Relaxed structures from a DFT study of an adlayer of Me-amd on Si-terminated IrSi(011) (axes b < a < c)

They can include metastable forms and reference structures, such as a clean host or a free molecule. Learned potentials proposed many of the starting structures, and made any amorphous part.

A slab (32 C, 72 H, 48 Ir, 16 N and 48 Si atoms), relaxed in rev-vdW-DF2 with the first 48 atoms held:
216
Lattice="13.176 0 0 -5.5698 11.9409 0 0 0 27.5" pbc="T T F"
Si 6.923 2.416 6
Si -0.296 2.818 6
Si 2.237 5.401 6
Si 8.194 5.803 6
Si -2.449 8.386 6
Si 3.507 8.788 6
Si 6.04 11.371 6
Si -1.179 11.774 6
Ir 0.398 0.6 6.788
Ir 4.62 2.107 6.788
Ir 8.888 3.585 6.788
Ir -0.066 5.092 6.788
Ir 4.201 6.571 6.788
Ir 8.423 8.078 6.788
Ir -0.485 9.556 6.788
Ir 3.737 11.063 6.788
Ir 6.696 0.194 7.05
Ir 10.963 1.672 7.05
Ir 2.009 3.179 7.05
Ir 6.277 4.657 7.05
Ir -2.677 6.164 7.05
Ir 1.59 7.643 7.05
Ir 5.812 9.15 7.05
Ir -3.096 10.628 7.05
Si 2.703 0.961 7.837
Si 8.66 1.364 7.837
Si 11.193 3.947 7.837
Si 3.973 4.349 7.837
Si 6.506 6.932 7.837
Si -0.713 7.334 7.837
Si 1.82 9.917 7.837
Si 7.777 10.319 7.837
Si 12.434 0.724 8.916
Si 5.215 1.126 8.916
Si 7.747 3.709 8.916
Si 0.528 4.111 8.916
Si 3.061 6.694 8.916
Si 9.018 7.096 8.916
Si -1.625 9.68 8.916
Si 4.331 10.082 8.916
Ir 10.131 0.415 9.704
Ir 1.222 1.894 9.704
Ir 5.444 3.401 9.704
Ir 9.712 4.879 9.704
Ir 0.758 6.386 9.704
Ir 5.025 7.864 9.704
Ir -3.929 9.371 9.704
Ir 0.339 10.849 9.704
Ir 7.504 1.481 9.896
Ir -1.369 2.972 9.873
Ir 2.817 4.465 9.897
Ir 7.122 5.957 9.869
Ir -1.872 7.447 9.896
Ir 2.436 8.943 9.865
Ir 6.619 10.434 9.897
Ir -2.253 11.927 9.869
Si 4.815 5.631 10.647
Si 0.124 8.617 10.636
Si -4.563 11.602 10.647
Si 9.5 2.646 10.654
Si 3.533 2.239 10.795
Si -1.159 5.224 10.804
Si 7.332 8.21 10.798
Si 2.649 11.199 10.786
Si 0.104 2.147 11.912
Si 6.019 2.44 11.901
Si 8.604 5.121 11.907
Si 1.328 5.418 11.9
Si 3.92 8.102 11.9
Si -3.362 8.405 11.906
Si -0.775 11.099 11.905
Si 5.135 11.394 11.903
Ir 10.943 1.8 12.411
Ir 6.261 4.791 12.398
Ir 1.572 7.769 12.378
Ir -3.116 10.755 12.396
Ir 6.854 0.26 12.566
Ir 2.165 3.246 12.571
Ir -2.525 6.231 12.582
Ir 5.965 9.213 12.575
Ir 8.351 2.817 12.674
Ir 3.665 5.803 12.666
Ir -1.028 8.791 12.651
Ir 7.465 11.777 12.666
Ir 3.262 10.258 12.947
Ir 4.152 1.314 12.968
Ir -0.541 4.306 12.983
Ir 7.943 7.279 12.971
Si 1.811 0.981 13.507
Si 10.289 3.963 13.546
Si 5.601 6.95 13.549
Si 0.928 9.927 13.491
Si 8.983 0.672 13.706
Si 4.306 3.668 13.69
Si -0.376 6.673 13.688
Si 8.094 9.643 13.699
H 11.356 1.455 14.531
H 6.712 4.557 14.516
H 2.054 7.544 14.487
H -2.705 10.491 14.528
H 6.26 0.426 14.947
H 1.611 3.59 14.938
H -3.045 6.752 14.88
H 5.411 9.821 14.87
H 6.897 2.869 15.009
H 2.202 5.847 14.969
N 3.34 9.738 15.038
N 4.213 0.794 15.07
N -0.451 3.833 15.092
N 8.056 6.779 15.069
H -2.486 8.845 15.143
N 1.937 0.881 15.313
C 6.431 3.825 15.305
C 1.768 6.814 15.276
N 1.065 9.804 15.292
H 6.016 11.813 15.3
C 11.064 0.836 15.407
N 4.992 3.723 15.417
N 10.436 3.835 15.356
N 0.329 6.753 15.414
N 5.77 6.794 15.357
N -4.426 9.699 15.444
C -2.986 9.803 15.355
N 9.623 0.705 15.459
H -0.006 1.451 15.567
H 8.583 2.963 15.613
H 3.903 5.949 15.639
H -0.859 10.427 15.568
C 5.518 0.753 15.685
C 0.858 3.804 15.707
C 9.371 6.772 15.671
C 4.646 9.732 15.65
C 2.294 9.71 15.835
C 3.163 0.779 15.861
C -1.494 3.818 15.887
C 7.022 6.759 15.874
H 5.83 1.73 16.038
C 0.717 0.823 16.086
H -0.597 8.764 16.104
C -0.155 9.761 16.064
C 9.308 3.519 16.206
H 6.882 4.193 16.223
H 1.118 4.751 16.173
C 4.654 6.477 16.223
H 2.246 7.163 16.185
H 4.868 8.814 16.189
H -5.259 11.752 16.158
H 11.437 1.362 16.283
H 9.548 5.901 16.301
H 9.545 7.651 16.29
H -2.577 10.237 16.262
H 4.773 10.551 16.355
H 5.562 0.081 16.539
H 0.94 3.043 16.479
H 8.824 4.415 16.62
C 9.114 0.607 16.742
C 4.499 3.604 16.704
C -0.159 6.673 16.703
H 4.201 7.371 16.674
C 8.244 9.618 16.728
N -1.428 6.773 16.942
N 7.847 0.698 16.985
H 9.59 2.881 17.045
N 3.236 3.735 16.953
H 4.946 5.818 17.042
N 6.972 9.685 16.958
H 0.838 1.23 17.101
H -0.016 10.129 17.091
C 3.338 0.588 17.347
C 2.484 9.517 17.316
C -1.323 3.708 17.383
C 7.21 6.625 17.364
H 2.859 8.506 17.53
H 6.432 2.954 17.581
H 1.794 6.151 17.636
H -1.854 11.519 17.567
H 11.069 0.065 17.652
H 4.08 1.289 17.734
H -1.167 2.661 17.689
H -0.441 4.265 17.705
H 7.361 5.573 17.653
H 8.101 7.169 17.685
H -2.981 9.137 17.684
H 3.24 10.209 17.693
C 10.09 0.47 17.91
H 2.408 0.727 17.904
C 5.481 3.415 17.856
H 10.984 4.096 17.922
C 0.81 6.561 17.873
H 6.35 7.008 17.921
C -3.969 9.541 17.908
H 1.565 9.663 17.888
C 2.792 3.734 18.327
H 5.69 4.382 18.344
H -2.982 6.804 18.332
C -1.881 6.808 18.313
H 0.944 7.551 18.338
H 5.405 9.662 18.33
C 6.505 9.69 18.325
H -3.845 10.545 18.346
H 6.302 0.721 18.385
C 7.4 0.669 18.359
H 10.239 1.449 18.398
H 1.695 3.817 18.354
H 5.022 2.789 18.633
H 0.37 5.923 18.651
H 8.768 8.919 18.699
H 4.083 11.763 18.682
H -1.55 7.722 18.849
H 3.052 2.821 18.901
H 3.195 4.589 18.91
H -1.552 5.953 18.936
H 6.846 8.83 18.935
H 6.812 10.599 18.882
H 2.116 11.696 18.917
H 7.778 1.525 18.956

A slab (32 C, 72 H, 48 Ir, 16 N and 48 Si atoms), relaxed in rev-vdW-DF2 with the first 48 atoms held:
216
Lattice="13.176 0 0 -5.5698 11.9409 0 0 0 27.5" pbc="T T F"
Si 6.923 2.416 6
Si -0.296 2.818 6
Si 2.237 5.401 6
Si 8.194 5.803 6
Si -2.449 8.386 6
Si 3.507 8.788 6
Si 6.04 11.371 6
Si -1.179 11.774 6
Ir 0.398 0.6 6.788
Ir 4.62 2.107 6.788
Ir 8.888 3.585 6.788
Ir -0.066 5.092 6.788
Ir 4.201 6.571 6.788
Ir 8.423 8.078 6.788
Ir -0.485 9.556 6.788
Ir 3.737 11.063 6.788
Ir 6.696 0.194 7.05
Ir 10.963 1.672 7.05
Ir 2.009 3.179 7.05
Ir 6.277 4.657 7.05
Ir -2.677 6.164 7.05
Ir 1.59 7.643 7.05
Ir 5.812 9.15 7.05
Ir -3.096 10.628 7.05
Si 2.703 0.961 7.837
Si 8.66 1.364 7.837
Si 11.193 3.947 7.837
Si 3.973 4.349 7.837
Si 6.506 6.932 7.837
Si -0.713 7.334 7.837
Si 1.82 9.917 7.837
Si 7.777 10.319 7.837
Si 12.434 0.724 8.916
Si 5.215 1.126 8.916
Si 7.747 3.709 8.916
Si 0.528 4.111 8.916
Si 3.061 6.694 8.916
Si 9.018 7.096 8.916
Si -1.625 9.68 8.916
Si 4.331 10.082 8.916
Ir 10.131 0.415 9.704
Ir 1.222 1.894 9.704
Ir 5.444 3.401 9.704
Ir 9.712 4.879 9.704
Ir 0.758 6.386 9.704
Ir 5.025 7.864 9.704
Ir -3.929 9.371 9.704
Ir 0.339 10.849 9.704
Ir 7.5 1.478 9.891
Ir -1.367 2.971 9.867
Ir 2.817 4.465 9.897
Ir 7.118 5.956 9.872
Ir -1.87 7.447 9.893
Ir 2.436 8.942 9.869
Ir 6.618 10.432 9.9
Ir -2.25 11.929 9.865
Si 9.498 2.646 10.637
Si 0.128 8.615 10.644
Si -4.558 11.6 10.646
Si 4.81 5.631 10.655
Si 3.532 2.239 10.793
Si -1.151 5.223 10.791
Si 7.334 8.207 10.807
Si 2.648 11.196 10.791
Si 0.111 2.125 11.912
Si 6.01 2.442 11.906
Si 8.593 5.137 11.906
Si 1.333 5.416 11.906
Si 3.921 8.112 11.912
Si -3.362 8.406 11.897
Si -0.778 11.09 11.905
Si 5.132 11.386 11.902
Ir 10.939 1.798 12.386
Ir 6.258 4.79 12.408
Ir 1.575 7.769 12.398
Ir -3.12 10.752 12.386
Ir 6.852 0.262 12.562
Ir 8.341 2.823 12.647
Ir 2.16 3.232 12.569
Ir -2.518 6.232 12.563
Ir 5.976 9.215 12.588
Ir 3.663 5.805 12.675
Ir -1.024 8.789 12.658
Ir 7.458 11.768 12.662
Ir 4.152 1.303 12.963
Ir -0.54 4.286 12.96
Ir 7.962 7.29 12.987
Ir 3.264 10.271 12.964
Si 1.825 0.936 13.515
Si 10.294 3.969 13.483
Si 5.62 6.95 13.529
Si 0.918 9.943 13.507
Si 8.989 0.697 13.687
Si 4.257 3.665 13.714
Si -0.377 6.644 13.684
Si 8.141 9.657 13.714
H 11.379 1.558 14.52
H 6.614 4.504 14.527
H 1.992 7.545 14.543
H -2.67 8.839 14.562
H 6.324 0.758 14.902
H 5.395 9.56 14.921
H 1.518 3.301 14.981
H -3.066 6.741 14.971
N 4.25 0.772 15.058
N -0.508 3.776 15.067
H 2.257 5.899 15.129
N 8.031 6.773 15.092
N 3.332 9.8 15.068
H -2.434 10.496 15.129
H 6.031 11.842 15.103
H 6.832 2.871 15.18
N 1.972 0.827 15.319
C 11.1 0.857 15.337
N 10.393 3.86 15.283
N 5.752 6.838 15.336
N 1.048 9.822 15.31
N 9.66 0.755 15.431
C 6.333 3.834 15.372
N 0.281 6.689 15.421
C 1.719 6.838 15.356
C -2.937 9.55 15.361
N 4.894 3.725 15.461
H 8.456 4.457 15.533
H -0.753 8.845 15.507
N -4.384 9.684 15.455
H 0.053 1.463 15.595
H 3.813 7.408 15.607
C 5.553 0.78 15.68
C 0.794 3.731 15.684
C 9.325 6.765 15.734
C 4.637 9.766 15.686
C 3.205 0.743 15.858
C -1.565 3.771 15.85
H 1.157 4.72 15.933
C 6.98 6.752 15.883
C 2.283 9.792 15.857
H 8.717 2.758 15.95
C 9.146 3.759 16.005
C 0.763 0.818 16.109
C 4.541 6.787 16.125
C -0.113 9.495 16.105
H 4.133 5.777 16.214
H 4.894 10.707 16.165
H -5.249 11.763 16.192
H 11.513 1.273 16.251
H 5.702 1.668 16.293
H 6.742 4.294 16.266
H 2.1 7.265 16.28
H -2.522 9.103 16.264
H 0.162 11.864 16.331
H 9.477 5.906 16.386
H 9.463 7.644 16.362
H 4.713 8.995 16.447
H -0.688 10.384 16.385
H 0.805 3.142 16.599
C 9.161 0.688 16.72
C 4.395 3.636 16.749
C -0.228 6.607 16.707
C 8.263 9.689 16.729
N -1.485 6.782 16.946
N 6.984 9.613 16.936
N 7.896 0.817 16.959
N 3.124 3.685 16.992
H 0.141 8.948 17.017
H 0.919 1.231 17.116
H 9.24 4.039 17.065
H 4.677 7.209 17.131
C 3.41 0.57 17.338
C -1.412 3.614 17.342
C 7.175 6.565 17.366
C 2.446 9.674 17.352
H -1.695 11.537 17.546
H -1.044 2.607 17.593
H 7.609 5.575 17.573
H 1.673 5.898 17.592
H 11.1 0.12 17.65
H 4.105 1.327 17.711
H 6.352 3.146 17.681
H -0.673 4.321 17.722
H 7.887 7.304 17.745
H 2.616 8.627 17.651
H -2.944 9.971 17.744
H 3.318 10.241 17.682
H 2.484 0.631 17.913
C 10.128 0.555 17.891
C 5.374 3.57 17.916
H 10.828 3.774 17.883
C 0.746 6.406 17.863
H 6.248 6.657 17.936
C -4.005 9.837 17.942
H 1.568 10.047 17.888
C 7.438 0.839 18.328
H 6.338 0.86 18.341
H 5.524 4.582 18.328
C -1.942 6.818 18.315
H -3.036 6.927 18.328
H 1.001 7.376 18.322
H 5.413 9.561 18.308
C 6.509 9.664 18.3
H 10.29 1.544 18.35
H 1.579 3.703 18.393
C 2.678 3.664 18.367
H -4.351 10.702 18.53
H -4.115 8.961 18.6
H 4.941 2.972 18.728
H 0.262 5.824 18.658
H 4.104 11.873 18.672
H 6.744 10.616 18.82
H 7.789 1.734 18.882
H 2.973 2.754 18.928
H -1.708 5.911 18.909
H -1.523 7.676 18.882
H 6.912 8.859 18.948
H 2.176 11.905 18.935
H 3.045 4.527 18.961

A slab (48 Ir and 48 Si atoms), relaxed in rev-vdW-DF2 with the first 48 atoms held:
96
Lattice="13.176 0 0 -5.5698 11.9409 0 0 0 27.5" pbc="T T F"
Si 6.923 2.416 6
Si -0.296 2.818 6
Si 2.237 5.401 6
Si 8.194 5.803 6
Si -2.449 8.386 6
Si 3.507 8.788 6
Si 6.04 11.371 6
Si -1.179 11.774 6
Ir 0.398 0.6 6.788
Ir 4.62 2.107 6.788
Ir 8.888 3.585 6.788
Ir -0.066 5.092 6.788
Ir 4.201 6.571 6.788
Ir 8.423 8.078 6.788
Ir -0.485 9.556 6.788
Ir 3.737 11.063 6.788
Ir 6.696 0.194 7.05
Ir 10.963 1.672 7.05
Ir 2.009 3.179 7.05
Ir 6.277 4.657 7.05
Ir -2.677 6.164 7.05
Ir 1.59 7.643 7.05
Ir 5.812 9.15 7.05
Ir -3.096 10.628 7.05
Si 2.703 0.961 7.837
Si 8.66 1.364 7.837
Si 11.193 3.947 7.837
Si 3.973 4.349 7.837
Si 6.506 6.932 7.837
Si -0.713 7.334 7.837
Si 1.82 9.917 7.837
Si 7.777 10.319 7.837
Si 12.434 0.724 8.916
Si 5.215 1.126 8.916
Si 7.747 3.709 8.916
Si 0.528 4.111 8.916
Si 3.061 6.694 8.916
Si 9.018 7.096 8.916
Si -1.625 9.68 8.916
Si 4.331 10.082 8.916
Ir 10.131 0.415 9.704
Ir 1.222 1.894 9.704
Ir 5.444 3.401 9.704
Ir 9.712 4.879 9.704
Ir 0.758 6.386 9.704
Ir 5.025 7.864 9.704
Ir -3.929 9.371 9.704
Ir 0.339 10.849 9.704
Ir 7.526 1.506 9.913
Ir -1.375 2.979 9.912
Ir 2.839 4.491 9.913
Ir 7.115 5.963 9.911
Ir -1.847 7.476 9.913
Ir 2.428 8.949 9.913
Ir 6.643 10.461 9.913
Ir -2.258 11.934 9.912
Si 9.507 2.656 10.75
Si 4.821 5.641 10.75
Si 3.515 2.275 10.752
Si -1.171 5.261 10.752
Si 7.318 8.245 10.752
Si 0.135 8.626 10.751
Si 2.632 11.231 10.752
Si -4.552 11.611 10.75
Si 0.131 2.174 11.883
Si 6.16 2.529 11.884
Si 8.62 5.16 11.884
Si 1.474 5.515 11.884
Si 3.934 8.146 11.884
Si -3.213 8.498 11.884
Si -0.753 11.13 11.883
Si 5.277 11.484 11.884
Ir 6.87 0.317 12.603
Ir 11.002 1.882 12.599
Ir 2.183 3.303 12.602
Ir 6.315 4.867 12.599
Ir -2.502 6.288 12.604
Ir 1.629 7.853 12.601
Ir 5.987 9.273 12.603
Ir -3.058 10.837 12.6
Ir 4.221 1.379 12.818
Ir 8.396 2.915 12.816
Ir -0.464 4.363 12.818
Ir 3.71 5.901 12.817
Ir 8.025 7.349 12.818
Ir -0.977 8.886 12.817
Ir 3.338 10.334 12.819
Ir 7.512 11.871 12.817
Si 9.122 0.678 13.419
Si 1.885 1.089 13.419
Si 4.435 3.663 13.418
Si 10.375 4.074 13.419
Si -0.251 6.648 13.419
Si 5.689 7.06 13.419
Si 8.239 9.634 13.418
Si 1.002 10.045 13.42
